Relaxed crystal structures

Ga(SeO4)F (C2/c), relaxed in HSE06:
{"group": "C2/c", "cell": {"a": 6.772, "b": 8.245, "c": 7.192, "beta": 115.98}, "sites": [["Ga", "4b", 0, 0.5, 0], ["Se", "4e", 0, 0.1778, 0.25], ["O", "8f", 0.1908, 0.0629, 0.4174], ["O", "8f", 0.1055, 0.2889, 0.1273], ["F", "4e", 0, 0.5775, 0.25]]}

Al(SeO4)F (C2/c), relaxed in HSE06:
{"group": "C2/c", "cell": {"a": 6.649, "b": 8.143, "c": 6.93, "beta": 115.21}, "sites": [["Al", "4b", 0, 0.5, 0], ["Se", "4e", 0, 0.1752, 0.25], ["O", "8f", 0.1968, 0.0581, 0.4129], ["O", "8f", 0.0951, 0.2879, 0.1126], ["F", "4e", 0, 0.5655, 0.25]]}

MgSeO4 (Cmcm), relaxed in HSEsol:
{"group": "Cmcm", "cell": {"a": 5.397, "b": 8.162, "c": 6.485}, "sites": [["Mg", "4a", 0, 0, 0], ["Se", "4c", 0, 0.3508, 0.25], ["O", "8f", 0, 0.2433, 0.0424], ["O", "8g", 0.2467, 0.4699, 0.25]]}

Na2SeO4 (Cmcm), relaxed in HSE06:
{"group": "Cmcm", "cell": {"a": 5.985, "b": 9.289, "c": 7.072}, "sites": [["Na", "4a", 0, 0, 0], ["Na", "4c", 0, 0.6819, 0.25], ["Se", "4c", 0, 0.3507, 0.25], ["O", "8f", 0, 0.2488, 0.0626], ["O", "8g", 0.2214, 0.4559, 0.25]]}

Ga(SeO4)F (Pnma), relaxed in HSE06:
{"group": "Pnma", "cell": {"a": 7.36, "b": 6.432, "c": 7.576}, "sites": [["Ga", "4c", 0.1283, 0.25, 0.2438], ["Se", "4c", 0.8689, 0.25, 0.8806], ["O", "4c", 0.6875, 0.25, 0.0038], ["O", "4c", 0.0588, 0.25, 0.9938], ["O", "8d", 0.8671, 0.0524, 0.7468], ["F", "4c", 0.3801, 0.25, 0.1819]]}

Mg3(SeO4)2F2 (P21/c), relaxed in HSE06:
{"group": "P2_1/c", "cell": {"a": 7.774, "b": 7.689, "c": 7.487, "beta": 119.65}, "sites": [["Mg", "2a", 0, 0, 0], ["Mg", "4e", 0.7417, 0.2675, 0.0136], ["Se", "4e", 0.2486, 0.3718, 0.253], ["O", "4e", 0.4488, 0.2618, 0.3829], ["O", "4e", 0.0626, 0.2354, 0.1516], ["O", "4e", 0.2526, 0.4879, 0.0755], ["O", "4e", 0.2093, 0.4971, 0.4077], ["F", "4e", 0.2123, 0.843, 0.2129]]}

NaGa3(SeO4)2F6 (R-3m), relaxed in HSE06:
{"group": "R-3m", "cell": {"a": 7.152, "c": 18.999}, "sites": [["Na", "3a", 0, 0, 0], ["Ga", "9d", 0.5, 0, 0.5], ["Se", "6c", 0, 0, 0.2966], ["O", "6c", 0, 0, 0.3796], ["O", "18h", 0.2082, -0.2082, -0.0686], ["F", "18h", 0.1229, -0.1229, 0.1426]]}

Ga3(SeO4)2F5 (C2/c), relaxed in HSE06:
{"group": "C2/c", "cell": {"a": 14.63, "b": 5.086, "c": 12.633, "beta": 94.72}, "sites": [["Ga", "4a", 0, 0, 0], ["Ga", "8f", 0.1074, 0.5042, 0.1813], ["Se", "8f", 0.1743, 1.0064, 0.343], ["O", "8f", 0.159, 0.833, 0.2349], ["O", "8f", 0.1521, 0.3136, 0.3125], ["O", "8f", 0.1113, 0.0957, 0.9347], ["O", "8f", 0.2195, 0.4633, 0.1079], ["F", "8f", 0.0475, 0.2031, 0.1203], ["F", "8f", 0.0579, 0.6959, 0.0593], ["F", "4e", 0, 0.5844, 0.25]]}

MgSeO4 (Imma), relaxed in HSEsol:
{"group": "Imma", "cell": {"a": 5.514, "b": 6.73, "c": 7.263}, "sites": [["Mg", "4a", 0, 0, 0], ["Se", "4e", 0, 0.25, 0.3988], ["O", "8h", 0, 0.0483, 0.2782], ["O", "8i", 0.2533, 0.25, 0.5193]]}

MgSeO4 (Cmcm), relaxed in HSE06:
{"group": "Cmcm", "cell": {"a": 6.527, "b": 15.844, "c": 5.537}, "sites": [["Mg", "8g", 0.2485, 0.1239, 0.25], ["Se", "4c", 0, 0.9386, 0.25], ["Se", "4c", 0, 0.3065, 0.25], ["O", "8g", 0.2101, 0.9934, 0.25], ["O", "8g", 0.2083, 0.2518, 0.25], ["O", "8f", 0, 0.8784, 0.4931], ["O", "8f", 0, 0.366, 0.4984]]}

MgSeO4 (Imma), relaxed in HSE06:
{"group": "Imma", "cell": {"a": 5.508, "b": 6.529, "c": 24.091}, "sites": [["Mg", "4a", 0, 0, 0], ["Mg", "8h", 0, 0.4987, 0.6683], ["Se", "4e", 0, 0.25, 0.1205], ["Se", "4e", 0, 0.25, 0.549], ["Se", "4e", 0, 0.25, 0.7902], ["O", "8h", 0, 0.0438, 0.0837], ["O", "8h", 0, 0.041, 0.5849], ["O", "8h", 0, 0.0398, 0.7542], ["O", "8i", 0.2474, 0.25, 0.1603], ["O", "8i", 0.2461, 0.25, 0.5094], ["O", "8i", 0.2432, 0.25, 0.8301]]}
